Relaxed crystal structures

Cu2CdSiSe4 (I-42m), no spin, relaxed in r2SCAN:
{"group": "I-42m", "cell": {"a": 5.734, "c": 10.892}, "sites": [["Cu", "4d", 0, 0.5, 0.25], ["Cd", "2a", 0, 0, 0], ["Si", "2b", 0, 0, 0.5], ["Se", "8i", 0.2229, 0.2229, 0.3687]]}
